Relaxed structures: Imma BaAg2(011) on I41/amd WB(001)

4 cells of BaAg2(011) on 12 of WB(001), with [3-11] along [010]; the film is strained by +2.7% and −0.4% in the plane and −1.0% along its normal. The learned potential PET-MAD placed the film on the substrate, for up to three pairs of terminations. DFT then relaxed up to 6 Å on each side of the interface, with the rest of the substrate held and the rest of the film rigid, and the same atoms of each slab alone.

The interface (32 Ag, 72 B, 16 Ba and 72 W atoms), relaxed in r2SCAN+rVV10:
192
Lattice="-9.3701 0 0 -3.1234 -12.4935 0 0 0 35.84" pbc="T T F"
B -10.932 -9.372 6.519
B -7.809 -9.372 6.519
B -4.686 -9.372 6.519
B -7.809 -6.248 6.519
B -4.686 -6.248 6.519
B -1.562 -6.248 6.519
B -7.809 -3.125 6.519
B -4.686 -3.125 6.519
B -1.562 -3.125 6.519
B -7.809 -0.002 6.519
B -4.686 -0.002 6.519
B -1.562 -0.002 6.519
W -9.371 -10.934 7.005
W -6.247 -10.934 7.005
W -3.124 -10.934 7.005
W -9.371 -7.811 7.005
W -6.247 -7.811 7.005
W -3.124 -7.811 7.005
W -9.371 -4.688 7.005
W -6.247 -4.688 7.005
W -3.124 -4.688 7.005
W -9.371 -1.564 7.005
W -6.247 -1.564 7.005
W -3.124 -1.564 7.005
W -10.933 -9.373 8.824
W -7.809 -9.373 8.824
W -4.686 -9.373 8.824
W -7.809 -6.249 8.824
W -4.686 -6.249 8.824
W -1.563 -6.249 8.824
W -7.809 -3.126 8.824
W -4.686 -3.126 8.824
W -1.563 -3.126 8.824
W -7.809 -0.003 8.824
W -4.686 -0.003 8.824
W -1.563 -0.003 8.824
B -9.372 -10.933 9.457
B -6.249 -10.933 9.457
B -3.126 -10.933 9.457
B -9.372 -7.81 9.457
B -6.249 -7.81 9.457
B -3.126 -7.81 9.457
B -9.372 -4.687 9.457
B -6.249 -4.687 9.457
B -3.126 -4.687 9.457
B -9.372 -1.563 9.457
B -6.249 -1.563 9.457
B -3.126 -1.563 9.457
B -10.933 -10.933 10.544
B -7.809 -10.933 10.544
B -4.686 -10.933 10.544
B -10.933 -7.81 10.544
B -7.809 -7.81 10.544
B -4.686 -7.81 10.544
B -7.809 -4.686 10.544
B -4.686 -4.686 10.544
B -1.563 -4.686 10.544
B -7.809 -1.563 10.544
B -4.686 -1.563 10.544
B -1.563 -1.563 10.544
W -9.372 -9.371 11.24
W -6.249 -9.371 11.24
W -3.125 -9.371 11.24
W -9.372 -6.248 11.24
W -6.249 -6.248 11.24
W -3.125 -6.248 11.24
W -9.372 -3.124 11.24
W -6.249 -3.124 11.24
W -3.125 -3.124 11.24
W -6.249 -0.001 11.24
W -3.125 -0.001 11.24
W -0.002 -0.001 11.24
W -10.933 -10.93 13.01
W -7.808 -10.922 13.014
W -4.688 -10.931 13.018
W -10.934 -7.807 13.014
W -7.809 -7.817 13.017
W -4.688 -7.81 13.018
W -7.811 -4.687 13.007
W -4.687 -4.692 13.01
W -1.564 -4.694 13.007
W -7.812 -1.563 13.012
W -4.686 -1.561 13.001
W -1.56 -1.557 13.007
B -9.373 -12.491 13.699
B -3.126 -12.491 13.717
B -9.368 -9.37 13.725
B -6.248 -9.369 13.731
B -3.13 -9.37 13.713
B -9.373 -6.25 13.713
B -6.248 -6.25 13.711
B -3.126 -6.251 13.724
B -9.37 -3.128 13.703
B -6.252 -3.125 13.709
B -3.123 -3.124 13.694
B -3.122 -0.001 13.709
B -9.372 -10.926 14.788
B -6.249 -10.931 14.792
B -3.125 -10.929 14.787
B -9.373 -7.812 14.794
B -6.248 -7.811 14.795
B -3.127 -7.808 14.791
B -9.371 -4.692 14.785
B -6.25 -4.689 14.779
B -3.124 -4.689 14.783
B -9.372 -1.563 14.782
B -6.248 -1.561 14.777
B -3.123 -1.561 14.779
W -7.812 -12.491 15.409
W -10.94 -9.368 15.428
W -7.808 -6.251 15.424
W -4.693 -6.244 15.45
W -1.562 -6.246 15.44
W -7.814 -3.128 15.438
W -4.685 -3.123 15.403
W -1.561 -3.128 15.406
W -7.806 -0.002 15.424
W -1.562 -0.001 15.444
W -7.806 -9.371 15.467
W -4.686 -9.375 15.451
W -6.234 -10.97 17.298
W -3.118 -10.951 17.28
W -9.375 -10.909 17.274
W -9.374 -7.818 17.318
W -6.24 -7.817 17.29
W -3.137 -7.781 17.277
W -9.366 -4.7 17.285
W -6.253 -4.668 17.254
W -3.138 -4.665 17.287
W -9.36 -1.574 17.259
W -6.255 -1.57 17.262
W -3.124 -1.561 17.267
B -4.688 -3.096 17.648
B -1.563 -3.128 17.62
B -4.69 -0.008 17.624
B -10.896 -12.481 17.711
B -10.944 -9.364 17.681
B -7.807 -6.254 17.668
B -1.586 -6.232 17.738
B -7.808 -9.385 17.828
B -4.662 -9.375 17.767
B -4.71 -6.233 17.795
B -7.824 -3.142 17.789
B -1.554 -0.038 17.779
Ag -6.095 -9.45 19.715
Ag -10.003 -6.416 19.803
Ag -4.6 -3.45 19.808
Ag -8.558 -0.214 19.793
Ag -3.384 -5.972 19.888
Ag -4.937 -11.977 19.995
Ag -8.798 -8.969 20.007
Ag -7.238 -2.659 19.979
Ba -8.261 -12.419 20.407
Ba -2.765 -9.312 20.412
Ba -6.75 -6.123 20.423
Ba -1.279 -3.022 20.418
Ag -9.578 -10.051 22.514
Ag -4.114 -6.936 22.48
Ag -8.031 -3.769 22.507
Ag -2.557 -0.643 22.501
Ba -6.196 -9.691 23.22
Ba -10.095 -6.566 23.254
Ba -4.646 -3.424 23.271
Ba -8.555 -0.308 23.291
Ag -8.242 -12.402 23.716
Ag -2.768 -9.281 23.713
Ag -6.665 -6.159 23.715
Ag -1.221 -3.03 23.718
Ba -9.717 -10.245 25.9
Ba -4.251 -7.122 25.9
Ba -8.155 -3.998 25.9
Ba -2.689 -0.875 25.9
Ag -3.727 -10.576 26.02
Ag -7.631 -7.453 26.02
Ag -2.166 -4.329 26.02
Ag -6.07 -1.206 26.02
Ag -6.323 -9.84 26.998
Ag -10.227 -6.716 26.998
Ag -4.761 -3.593 26.998
Ag -8.665 -0.47 26.998
Ag -7.841 -11.899 28.286
Ag -2.375 -8.775 28.286
Ag -6.279 -5.652 28.286
Ag -0.813 -2.529 28.286
Ag -10.478 -11.212 28.893
Ag -5.012 -8.089 28.893
Ag -8.917 -4.966 28.893
Ag -3.451 -1.842 28.893
Ba -4.466 -11.506 29.316
Ba -8.37 -8.382 29.316
Ba -2.904 -5.259 29.316
Ba -6.808 -2.135 29.316

The strained slab of Imma BaAg2(011) alone (32 Ag and 16 Ba atoms), relaxed in r2SCAN+rVV10:
48
Lattice="-9.3701 0 0 -3.1234 -12.4935 0 0 0 22.4" pbc="T T F"
Ba -7.624 -11.66 6.642
Ba -2.158 -8.536 6.642
Ba -6.062 -5.413 6.642
Ba -0.596 -2.29 6.642
Ag -10.986 -11.939 7.016
Ag -5.521 -8.815 7.016
Ag -9.425 -5.692 7.016
Ag -3.959 -2.569 7.016
Ag -4.263 -11.263 7.638
Ag -8.167 -8.139 7.638
Ag -2.701 -5.016 7.638
Ag -6.605 -1.893 7.638
Ag -9.674 -10.205 8.926
Ag -4.208 -7.082 8.926
Ag -8.113 -3.958 8.926
Ag -2.647 -0.835 8.926
Ag -2.917 -9.485 9.902
Ag -6.821 -6.362 9.902
Ag -1.355 -3.238 9.902
Ag -5.259 -0.115 9.902
Ba -6.286 -9.797 10.021
Ba -10.191 -6.673 10.021
Ba -4.725 -3.55 10.021
Ba -8.629 -0.427 10.021
Ba -9.758 -10.27 12.355
Ba -4.293 -7.147 12.355
Ba -8.197 -4.023 12.355
Ba -2.731 -0.9 12.355
Ag -3.769 -10.601 12.475
Ag -7.673 -7.478 12.475
Ag -2.207 -4.354 12.475
Ag -6.112 -1.231 12.475
Ag -6.365 -9.865 13.452
Ag -10.269 -6.741 13.452
Ag -4.803 -3.618 13.452
Ag -8.707 -0.495 13.452
Ag -7.883 -11.924 14.74
Ag -2.417 -8.801 14.74
Ag -6.321 -5.677 14.74
Ag -0.855 -2.554 14.74
Ag -10.52 -11.237 15.348
Ag -5.054 -8.114 15.348
Ag -8.959 -4.991 15.348
Ag -3.493 -1.867 15.348
Ba -4.508 -11.531 15.77
Ba -8.412 -8.407 15.77
Ba -2.946 -5.284 15.77
Ba -6.85 -2.161 15.77
